Relaxed structures: amorphous Ti67Ta22Ge11 oxide

A learned potential made each cell by melting and quenching, and DFT then relaxed it at 0 K.

A cell of the glass, with its volume free (Ge4O67Ta6Ti22), relaxed in r2SCAN+rVV10:
99
Lattice="10.5978 0 0 0 10.5978 0 0 0 10.5978" pbc="T T T"
O 3.239 1.75 0.061
O 7.103 5.119 0.119
O 9.657 10.24 0.215
O 5.308 3.376 0.332
O 4.683 8.973 0.331
Ge 3.547 10.589 0.286
Ti 8.518 1.083 0.357
O 9.515 5.486 0.61
O 0.587 2.57 0.717
O 2.017 9.958 0.811
O 0 8.006 0.962
O 7.299 8.201 1.026
O 1.7 5.796 1.135
O 4.665 5.949 1.063
O 4.788 0.543 1.464
Ti 8.989 8.914 1.485
Ti 5.981 9.527 1.599
Ti 4.587 2.52 1.653
O 2.874 3.527 1.657
Ti 7.477 6.176 1.807
O 7.584 10.542 1.806
Ti 0.021 6.121 1.926
O 9.091 1.807 2.175
Ta 3.315 5.382 2.225
Ti 0.073 2.732 2.43
O 8.94 7.122 2.537
O 6.234 2.248 2.572
O 7.749 4.553 2.558
O 0 4.504 2.831
O 3.104 7.183 2.887
O 5.106 8.977 3.032
O 6.352 6.678 3.098
O 4.683 4.148 3.226
O 9.418 9.604 3.177
Ti 8.17 0.744 3.642
O 0.976 1.792 3.697
Ti 6.779 3.537 3.677
O 0.363 6.973 3.781
O 2.241 9.822 3.815
O 2.458 4.926 4.081
Ta 3.605 8.51 4.136
O 6.554 0.314 4.321
O 3.656 1.675 4.449
Ti 9.665 8.273 4.452
Ge 2.079 0.795 4.597
O 8.114 2.494 4.569
Ge 1.27 5.982 4.917
Ti 6.577 6.807 4.906
Ti 3.706 3.667 5.004
O 6.99 5.021 5.008
O 8.04 7.868 5.099
O 9.156 0.404 5.177
O 4.82 7.365 5.231
O 5.573 2.896 5.422
O 2.387 7.272 5.442
O 4.32 9.881 5.414
Ta 5.233 0.856 5.686
O 0.216 5.109 5.955
O 10.508 8.66 5.988
O 2.336 3.35 6.139
O 4.402 4.941 6.144
O 1.664 0.499 6.269
Ta 8.772 1.806 6.457
Ti 6.292 4.313 6.657
Ti 3.683 6.659 6.743
O 10.34 2.703 6.821
O 6.835 0.737 6.895
O 6.43 6.401 6.927
O 7.72 3.292 7.073
O 4.127 1.281 7.201
Ti 1.022 3.963 7.259
O 3.584 8.35 7.407
O 2.131 5.731 7.476
Ti 10.308 9.283 7.722
O 9.097 0.48 7.9
Ti 2.503 0.773 7.893
O 8.396 8.77 8.052
O 6.007 9.094 8.2
Ti 7.394 7.157 8.257
Ge 7.396 10.305 8.267
O 5.725 4.204 8.405
O 1.848 2.36 8.542
O 8.517 5.793 8.547
O 4.089 6.365 8.723
O 1.043 10.209 8.709
O 0.076 7.936 8.8
Ta 4.504 8.326 9.077
O 3.629 10.216 9.129
O 0.743 4.566 9.183
Ti 2.09 5.936 9.309
O 6.106 7.003 9.569
O 7.145 0.353 9.891
O 3.21 4.531 9.876
Ti 8.686 4.563 9.931
O 2.432 7.751 9.869
Ta 5.226 5.086 9.954
O 8.687 2.731 10.105
Ti 2.018 3.073 10.323
Ti 1.009 8.93 10.254

A cell of the glass, with its volume free (Ge4O65Ta6Ti21), relaxed in r2SCAN+rVV10:
96
Lattice="10.4432 0 0 0 10.4432 0 0 0 10.4432" pbc="T T T"
O 4.679 8.06 0.083
O 6.816 0.708 0.194
O 1.969 4.262 0.276
O 9.445 10.306 0.257
Ti 8.373 4.448 0.359
O 4.639 4.466 0.422
O 8.887 2.479 0.467
O 2.893 0.64 0.64
Ti 4.268 6.407 0.644
O 7.104 8.471 0.997
O 1.119 8.964 1.155
O 8.336 6.329 1.438
O 2.694 6.498 1.49
O 7.172 3.969 1.585
O 9.904 4.285 1.695
O 5.206 10.01 1.743
O 0.652 1.71 1.819
Ti 1.73 4.947 1.869
Ti 6.264 1.077 1.99
O 5.144 2.405 2.024
O 5.625 6.222 1.969
Ti 1.84 0.374 2.165
Ti 5.449 4.221 2.293
Ta 9.458 2.413 2.425
O 0.431 6.369 2.436
O 7.976 1.282 2.65
O 3.334 4.183 2.689
Ta 7.046 7.551 2.749
O 2.891 9.208 2.756
Ti 1.288 8.012 2.94
Ti 9.354 5.521 3.19
O 0.5 9.917 3.251
O 8.133 9.041 3.413
O 2.859 1.28 3.454
Ti 4.463 9.59 3.499
O 5.513 8.149 3.708
O 1.159 3.628 3.79
O 8.89 3.734 3.829
Ge 2.841 2.981 3.916
O 7.905 6.378 3.937
O 5.647 0.636 3.988
O 2.41 7.061 4.015
O 5.723 4.284 4.076
O 9.924 1.587 4.302
O 10.373 7.994 4.361
Ta 9.492 9.828 4.55
O 10.206 5.446 4.959
Ti 10.258 3.271 5.134
O 3.633 9.137 5.304
O 3.6 3.29 5.42
Ge 6.394 0.847 5.537
Ge 3.128 7.386 5.568
O 8.072 0.389 5.684
Ti 5.072 4.42 5.797
O 4.209 6.008 5.782
Ti 10.13 6.976 5.962
O 0.436 10.129 6.022
O 8.787 8.54 6.065
O 5.989 2.335 6.318
O 0.982 2.433 6.445
O 1.514 7.103 6.501
O 5.828 9.874 6.515
O 6.813 4.912 6.651
O 9.481 3.808 6.86
Ge 4.134 9.64 7.084
O 2.987 0.561 7.161
Ti 1.048 0.701 7.273
O 9.157 6.391 7.375
O 3.686 7.953 7.409
Ti 7.855 9.515 7.388
O 4.72 3.931 7.804
Ti 8.126 4.937 7.775
O 1.931 4.838 8.064
O 7.194 0.87 8.165
Ta 0.481 3.541 8.215
Ti 2.41 6.748 8.244
Ti 6.005 2.474 8.251
O 9.303 9.985 8.257
O 10.151 1.805 8.611
O 2.169 2.502 8.888
O 7.019 8.63 8.929
O 4.559 10.082 8.888
O 7.415 3.293 8.977
O 1.453 10.307 8.988
Ta 3.523 3.973 9.342
O 9.774 4.463 9.338
O 3.773 5.965 9.261
O 1.539 7.667 9.329
Ti 3.107 0.852 9.369
O 4.585 2.202 9.487
O 7.49 5.692 9.534
Ta 8.583 1.068 9.603
O 9.601 7.706 9.815
Ti 0.366 9.105 10.027
Ti 7.97 7.365 10.178
Ti 5.781 9.436 10.294

A cell of the glass, with its volume free (Ge4O65Ta6Ti21), relaxed in r2SCAN+rVV10:
96
Lattice="10.5841 0 0 0 10.5841 0 0 0 10.5841" pbc="T T T"
O 9.187 5.602 0.061
Ge 0.704 2.288 0.291
O 6.23 3.201 0.26
Ti 2.884 6.367 0.468
O 9.897 1.314 0.654
O 7.374 7.544 0.73
O 8.304 9.876 0.723
O 3.652 4.501 0.834
O 5.491 9.632 0.955
O 10.082 8.003 1.103
Ti 1.282 8.934 1.097
Ti 10.557 6.193 1.361
O 4.425 7.04 1.46
O 3.102 9.563 1.491
Ti 7.248 3.752 1.69
O 1.691 7.17 1.749
O 1.174 3.067 1.787
O 9.082 3.806 1.908
Ti 8.427 8.235 2.043
O 6.407 5.195 2.329
O 0.855 10.104 2.445
O 4.098 2.353 2.538
Ti 2.869 3.573 2.599
Ti 4.558 9.158 2.612
O 6.869 2.414 2.827
O 0.568 5.257 2.91
O 9.163 6.801 2.981
Ti 10.303 3.446 3.164
Ta 5.001 6.232 3.189
O 6.78 8.677 3.262
O 3.649 5.043 3.472
O 4.524 0.017 3.637
O 9.913 1.732 3.613
O 9.053 9.619 3.593
Ge 10.483 0.109 3.732
Ta 5.459 1.656 3.817
O 4.219 7.89 3.839
O 1.864 3.174 4.19
Ta 10.44 6.287 4.55
O 0.981 7.835 4.634
Ge 7.545 9.612 4.577
O 9.522 4.328 4.652
O 6.797 0.586 4.816
O 6.069 6.27 4.809
O 4.916 2.737 5.16
O 0.576 10.569 5.347
O 1.1 5.327 5.598
O 9.229 6.969 5.813
Ti 1.769 3.628 5.961
O 7.207 4.155 6.069
Ti 1.465 8.781 6.136
Ti 8.909 3.485 6.28
O 3.518 4.572 6.324
O 8.104 9.449 6.258
O 3.098 9.568 6.256
O 0.25 2.581 6.374
O 8.588 1.599 6.566
Ta 6.249 5.731 6.608
O 2.904 2.2 6.939
O 5.741 9.723 6.933
Ti 10.373 0.788 6.979
Ti 4.585 3.007 7.005
O 4.67 6.982 7.024
O 10.565 9.133 7.236
O 6.01 1.824 7.309
O 2.117 7.457 7.296
Ta 7.175 0.409 7.443
Ti 9.154 7.921 7.425
Ti 4.326 8.829 7.403
Ti 2.995 5.918 7.572
O 7.473 6.598 7.631
O 9.305 4.365 7.736
O 5.429 4.499 7.914
O 1.562 4.736 7.981
O 1.089 0.871 8.157
O 9.079 0.361 8.534
O 9.908 6.748 8.544
Ti 2.764 1.355 8.699
O 3.625 10.312 8.811
O 4.118 2.783 9.009
Ti 0.048 4.96 8.976
O 8.06 8.44 9.024
O 6.679 0.187 9.26
O 3.654 5.818 9.326
O 5.21 8.424 9.313
O 0.044 3.282 9.65
Ti 7.938 6.545 9.706
Ta 4.959 4.281 9.931
O 6.429 5.584 9.925
O 2.598 8.053 10.168
Ti 6.783 9.237 10.218
O 0.529 9.705 10.19
Ge 9.562 10.517 10.21
Ti 3.945 9.276 10.343
O 2.231 1.574 10.423
O 1.147 5.581 10.576
